Relaxed surfaces of NiPd5P (P4/mmm)

Miller indices refer to the conventional cell with roughly a = 3.9 Å, c = 6.7 Å. A slab's termination, or an adsorbate's site, needn't be the most stable one. Unless it was free, the lattice is the bulk crystal's, which may come from another functional.

A (001) slab (8 Ni, 8 P and 40 Pd atoms), relaxed in r2SCAN:
56
Lattice="7.7156 0 0 0 7.8405 0 0 0 27.7639" pbc="T T F"
P 0 0 7.524
P 3.858 3.92 7.524
Pd 1.983 0 8.584
Pd 5.733 0 8.584
Pd 3.858 1.927 8.593
Pd 0 1.993 8.593
Pd 1.875 3.92 8.584
Pd 5.841 3.92 8.584
Pd 0 5.847 8.593
Pd 3.858 5.914 8.593
Pd 0 0 10.509
Pd 3.858 0 10.544
Ni 1.929 1.96 10.472
Ni 5.787 1.96 10.472
Pd 0 3.92 10.544
Pd 3.858 3.92 10.509
Ni 1.929 5.88 10.472
Ni 5.787 5.88 10.472
Pd 1.924 0 12.469
Pd 5.792 0 12.469
Pd 0 1.954 12.47
Pd 3.858 1.966 12.47
Pd 1.934 3.92 12.469
Pd 5.782 3.92 12.469
Pd 0 5.886 12.47
Pd 3.858 5.874 12.47
P 0 0 13.881
P 3.858 0 13.883
P 0 3.92 13.883
P 3.858 3.92 13.881
Pd 1.934 0 15.295
Pd 5.782 0 15.295
Pd 0 1.966 15.294
Pd 3.858 1.954 15.294
Pd 1.924 3.92 15.295
Pd 5.792 3.92 15.295
Pd 0 5.874 15.294
Pd 3.858 5.886 15.294
Pd 0 0 17.22
Pd 3.858 3.92 17.22
Pd 3.858 0 17.255
Ni 1.929 1.96 17.292
Ni 5.787 1.96 17.292
Pd 0 3.92 17.255
Ni 1.929 5.88 17.292
Ni 5.787 5.88 17.292
Pd 1.875 0 19.18
Pd 5.841 0 19.18
Pd 0 1.927 19.171
Pd 3.858 1.993 19.171
Pd 1.983 3.92 19.18
Pd 5.733 3.92 19.18
Pd 3.858 5.847 19.171
Pd 0 5.914 19.171
P 3.858 0 20.24
P 0 3.92 20.24

A (001) slab (4 Ni, 4 P and 20 Pd atoms), relaxed in r2SCAN with the first 14 atoms held:
28
Lattice="3.8578 0 0 0 7.8405 0 0 0 26.3624" pbc="T T F"
Pd 0 0 10.511
Ni 1.929 1.96 10.511
Pd 0 3.92 10.511
Ni 1.929 5.88 10.511
Pd 1.929 0 12.48
Pd 0 1.96 12.455
Pd 1.929 3.92 12.48
Pd 0 5.88 12.455
P 0 0 13.882
P 0 3.92 13.882
Pd 1.929 0 15.283
Pd 0 1.96 15.309
Pd 1.929 3.92 15.283
Pd 0 5.88 15.309
P 0 0 7.309
P 0 3.92 7.309
Pd 1.929 0 8.54
Pd 1.929 3.92 8.54
Pd 0 1.96 8.558
Pd 0 5.88 8.558
Pd 0 0 17.22
Pd 0 3.92 17.22
Ni 1.929 1.96 17.307
Ni 1.929 5.88 17.307
Pd 1.929 0 19.09
Pd 0 1.96 19.079
Pd 1.929 3.92 19.09
Pd 0 5.88 19.079

A (112) slab (10 Ni, 10 P and 50 Pd atoms), relaxed in r2SCAN:
70
Lattice="8.7008 0 0 0.1116 10.9996 0 0 0 23.1619" pbc="T T F"
Pd 2.833 1.289 7.19
Pd 2.876 4.044 7.204
Pd 2.889 6.788 7.19
Pd 2.931 9.544 7.204
P 0.909 2.658 7.366
Pd 5.215 5.415 7.386
P 0.964 8.158 7.366
Pd 5.271 10.915 7.386
Pd 7.614 1.309 7.501
Ni 5.185 2.669 7.467
Pd 7.648 4.01 7.499
Pd 7.67 6.809 7.501
Ni 5.241 8.168 7.467
Pd 7.704 9.51 7.499
Pd 1.085 1.276 9.277
Pd 1.117 4.036 9.279
Pd 1.141 6.775 9.277
Pd 1.173 9.536 9.279
Ni 3.524 5.398 9.413
P 7.884 5.406 9.406
Ni 3.58 10.898 9.413
P 7.94 10.906 9.406
Pd 3.487 2.652 9.488
Pd 3.543 8.152 9.488
Pd 5.918 4.027 9.649
Pd 5.974 9.527 9.649
Pd 5.877 1.266 9.652
Pd 5.933 6.765 9.652
Pd 8.079 1.268 11.4
Pd 8.122 4.021 11.403
Pd 8.135 6.767 11.4
Pd 8.178 9.521 11.403
Ni 1.775 2.644 11.581
P 6.126 2.644 11.581
Pd 1.803 5.394 11.581
Ni 1.831 8.144 11.581
P 6.181 8.144 11.581
Pd 1.859 10.894 11.581
Pd 4.129 1.266 11.759
Pd 4.172 4.02 11.762
Pd 4.185 6.766 11.759
Pd 4.228 9.52 11.762
Pd 6.333 1.261 13.513
Pd 6.374 4.022 13.51
Pd 6.389 6.761 13.513
Pd 6.43 9.522 13.51
Pd 0.063 2.636 13.674
Ni 0.082 5.389 13.749
Pd 0.119 8.136 13.674
Ni 0.138 10.889 13.749
P 4.423 5.381 13.756
P 4.479 10.881 13.756
Pd 2.433 1.252 13.883
Pd 2.465 4.012 13.885
Pd 2.489 6.752 13.883
Pd 2.521 9.512 13.885
Pd 4.603 1.278 15.663
Ni 7.066 2.619 15.695
Pd 4.637 3.979 15.661
Pd 4.659 6.778 15.663
Ni 7.122 8.119 15.695
Pd 4.693 9.478 15.661
P 2.642 2.63 15.796
Pd 7.092 5.372 15.776
P 2.698 8.129 15.796
Pd 7.148 10.872 15.776
Pd 0.675 1.244 15.958
Pd 0.717 3.999 15.972
Pd 0.731 6.744 15.958
Pd 0.773 9.499 15.972

A (100) slab (6 Ni, 6 P and 30 Pd atoms), relaxed in r2SCAN with the first 14 atoms held:
42
Lattice="7.8405 0 0 -3.9202 6.7419 0 0 0 23.9245" pbc="T T F"
Pd 0 0 10.998
Pd 3.92 0 10.998
Pd 1.96 1.944 10.998
Pd 5.88 1.944 10.998
P 0 3.371 10.998
P 3.92 3.371 10.998
Pd -1.96 4.798 10.998
Pd 1.96 4.798 10.998
Ni 1.96 0 12.927
Ni 5.88 0 12.927
Pd 0 1.969 12.927
Pd 3.92 1.969 12.927
Pd 0 4.772 12.927
Pd 3.92 4.772 12.927
Pd 0 0 7.221
Pd 3.92 0 7.221
Pd 1.96 2.003 7.162
Pd 5.88 2.003 7.162
P 0 3.371 7.179
P 3.92 3.371 7.179
Pd -1.96 4.739 7.162
Pd 1.96 4.739 7.162
Ni 1.96 0 9.029
Ni 5.88 0 9.029
Pd 0 1.951 9.084
Pd 3.92 1.951 9.084
Pd 0 4.791 9.084
Pd 3.92 4.791 9.084
Pd 0 0 14.745
Pd 3.92 0 14.745
Pd 1.96 1.993 14.854
Pd 5.88 1.993 14.854
Pd -1.96 4.748 14.854
Pd 1.96 4.748 14.854
P 0 3.371 14.987
P 3.92 3.371 14.987
Ni 1.96 0 16.56
Ni 5.88 0 16.56
Pd 0 1.82 16.772
Pd 3.92 1.82 16.772
Pd 0 4.922 16.772
Pd 3.92 4.922 16.772

A (101) slab (8 Ni, 8 P and 40 Pd atoms, net moment 0.1 μB), relaxed in r2SCAN:
56
Lattice="3.8578 0 0 0 15.5977 0 0 0 27.8358" pbc="T T F"
Pd 0 0.194 7.392
Pd 0 2.792 7.929
Pd 0 10.367 8.003
Pd 1.929 6.131 8.171
Pd 1.929 13.914 8.196
P 0 4.969 8.809
P 0 12.634 8.801
Ni 1.929 1.064 8.891
Ni 1.929 8.842 8.985
Pd 1.929 3.736 9.579
Pd 1.929 11.485 9.563
Pd 0 7.203 9.748
Pd 0 14.893 9.877
Pd 0 2.01 10.538
Pd 0 9.812 10.641
Pd 0 4.714 11.221
Pd 0 12.475 11.236
Pd 1.929 0.308 11.547
Pd 1.929 8.066 11.522
Ni 1.929 2.989 12.227
P 0 6.869 12.219
P 0 14.664 12.235
Ni 1.929 10.779 12.264
Pd 1.929 5.64 12.937
Pd 1.929 13.437 12.928
Pd 0 1.275 13.207
Pd 0 9.058 13.238
Pd 0 3.943 13.908
Pd 0 11.731 13.924
Pd 0 6.625 14.604
Pd 0 14.399 14.622
Pd 1.929 2.244 14.892
Pd 1.929 10.056 14.907
P 0 1.016 15.595
Ni 1.929 4.898 15.576
P 0 8.811 15.625
Ni 1.929 12.698 15.611
Pd 1.929 7.615 16.313
Pd 1.929 15.363 16.277
Pd 0 3.204 16.595
Pd 0 10.973 16.619
Pd 0 5.867 17.199
Pd 0 13.678 17.293
Pd 0 0.785 17.952
Pd 0 8.479 18.09
Pd 1.929 4.194 18.274
Pd 1.929 11.946 18.277
Ni 1.929 6.835 18.851
Ni 1.929 14.622 18.943
P 0 3.044 19.036
P 0 10.72 19.026
Pd 1.929 1.766 19.637
Pd 1.929 9.55 19.664
Pd 0 5.307 19.836
Pd 0 12.898 19.914
Pd 0 15.494 20.445

A (113) slab (12 Ni, 12 P and 60 Pd atoms), relaxed in r2SCAN:
84
Lattice="11.0002 0 0 2.6176 10.6537 0 0 0 24.7205" pbc="T T F"
P 2.83 0.392 7.285
Pd 1.376 2.102 7.461
Pd 4.23 2.123 7.463
Pd 6.925 2.117 7.573
Pd 9.661 2.083 7.555
Pd 11.055 4.316 8.064
Pd 5.505 4.352 8.065
Ni 8.28 4.203 8.201
Ni 2.771 4.291 8.177
Pd 4.107 6.613 8.712
Pd 6.919 6.608 8.704
Pd 9.618 6.593 8.703
Pd 12.383 6.592 8.7
P 8.295 8.505 8.948
P 2.675 8.504 8.959
Pd 4.059 10.399 8.974
Pd 6.858 10.395 8.973
Pd 9.601 10.418 9.028
Pd 12.319 10.403 9.027
Ni 5.588 2.118 9.734
Ni 11.026 2.125 9.712
Pd 2.813 2.031 9.789
Pd 8.308 2.03 9.848
Pd 1.407 4.418 10.423
Pd 4.17 4.408 10.423
Pd 6.902 4.43 10.442
Pd 9.672 4.424 10.437
P 5.516 6.415 10.594
P 11.006 6.407 10.611
Pd 4.128 8.413 10.859
Pd 6.856 8.393 10.864
Pd 9.636 8.389 10.893
Pd 12.357 8.378 10.897
Pd 0.101 0.048 11.403
Pd 5.597 0.033 11.43
Ni 5.476 10.642 11.485
Ni 10.966 10.628 11.476
Pd 1.45 2.298 12.142
Pd 4.195 2.279 12.145
Pd 6.947 2.296 12.186
Pd 9.701 2.309 12.163
P 2.797 4.264 12.352
P 8.291 4.277 12.368
Pd 4.142 6.245 12.534
Pd 9.639 6.244 12.579
Pd 12.388 6.233 12.558
Pd 6.894 6.263 12.575
Ni 2.741 8.567 13.244
Ni 8.231 8.552 13.235
Pd 5.491 8.508 13.291
Pd 10.989 8.494 13.317
Pd 1.452 0.151 13.827
Pd 9.732 0.163 13.822
Pd 4.233 0.147 13.857
Pd 6.96 0.127 13.861
P 5.572 2.127 14.126
P 11.082 2.134 14.109
Pd 1.415 4.118 14.284
Pd 4.186 4.111 14.278
Pd 6.918 4.133 14.297
Pd 9.681 4.123 14.298
Pd 2.78 6.51 14.872
Pd 8.275 6.51 14.931
Ni 5.5 6.423 14.986
Ni 11.063 6.416 15.008
Pd 4.106 8.777 15.693
Pd 6.848 8.799 15.748
Pd 9.647 8.796 15.747
Pd 12.388 8.792 15.693
P 2.793 0.035 15.772
P 8.413 0.037 15.761
Pd 1.47 1.948 16.017
Pd 4.169 1.933 16.016
Pd 6.981 1.928 16.008
Pd 9.705 1.949 16.02
Ni 8.317 4.25 16.543
Ni 2.808 4.338 16.519
Pd 5.583 4.189 16.655
Pd 11.034 4.225 16.657
Pd 4.162 6.424 17.148
Pd 12.427 6.458 17.165
Pd 6.858 6.417 17.257
Pd 9.712 6.438 17.259
P 8.259 8.148 17.435

A (111) slab (10 Ni, 10 P and 50 Pd atoms), relaxed in r2SCAN:
70
Lattice="7.7988 0 0 3.9411 10.2699 0 0 0 27.0104" pbc="T T F"
P 4.705 6.889 7.361
Pd 3.614 8.787 7.943
Pd 0.628 1.127 7.985
Pd 1.581 3.615 8.016
Pd 2.616 6.211 7.958
Pd 5.775 0.59 8.498
Pd 7.754 5.774 8.492
Ni 6.819 3.176 8.598
Ni 8.81 8.33 8.575
Pd 6.134 7.879 8.837
Pd 3.188 0.163 8.947
Pd 5.121 5.232 8.862
Pd 4.17 2.685 8.959
P 2.917 4.555 9.638
P 4.955 9.827 9.622
Pd 7.51 1.424 10.497
Pd 8.483 4.021 10.523
Pd 9.476 6.542 10.479
Pd 10.503 9.134 10.476
Ni 4.814 0.971 10.914
Pd 5.812 3.549 11.003
Ni 6.797 6.108 10.954
Pd 7.799 8.662 10.978
Pd 4.145 5.642 11.444
Pd 5.156 8.194 11.437
Pd 2.165 0.5 11.488
Pd 3.149 3.075 11.503
P 0.945 2.427 12.242
P 2.925 7.555 12.216
Pd 6.521 1.782 12.992
Pd 7.493 4.339 13.037
Pd 8.503 6.924 13.005
Pd 9.486 9.487 12.98
Pd 3.858 1.323 13.505
Ni 4.834 3.902 13.519
Pd 5.828 6.458 13.506
Ni 6.822 9.014 13.491
Pd 1.195 0.865 14.019
Pd 2.17 3.429 14.031
Pd 3.153 5.993 14.006
Pd 4.163 8.578 13.974
P 6.771 0.219 14.768
P 8.732 5.362 14.795
Pd 5.551 2.147 15.523
Pd 8.507 9.842 15.507
Pd 6.501 4.723 15.574
Pd 7.511 7.274 15.566
Pd 3.858 4.254 16.033
Pd 5.844 9.368 16.008
Ni 2.901 1.676 16.097
Ni 4.859 6.808 16.057
Pd 8.004 1.223 16.513
Pd 8.952 3.783 16.535
Pd 9.98 6.374 16.531
Pd 10.972 8.895 16.488
P 6.701 3.09 17.388
P 8.739 8.362 17.373
Pd 4.527 2.484 18.063
Pd 6.536 7.685 18.149
Pd 7.487 10.232 18.052
Pd 5.523 5.038 18.174
Ni 2.846 4.587 18.436
Ni 4.838 9.74 18.412
Pd 1.94 2.056 18.513
Pd 3.903 7.142 18.518
Pd 7.087 1.519 19.026
Pd 10.076 9.301 18.995
Pd 8.043 4.129 19.068
Pd 9.041 6.706 19.053
P 6.952 6.027 19.65
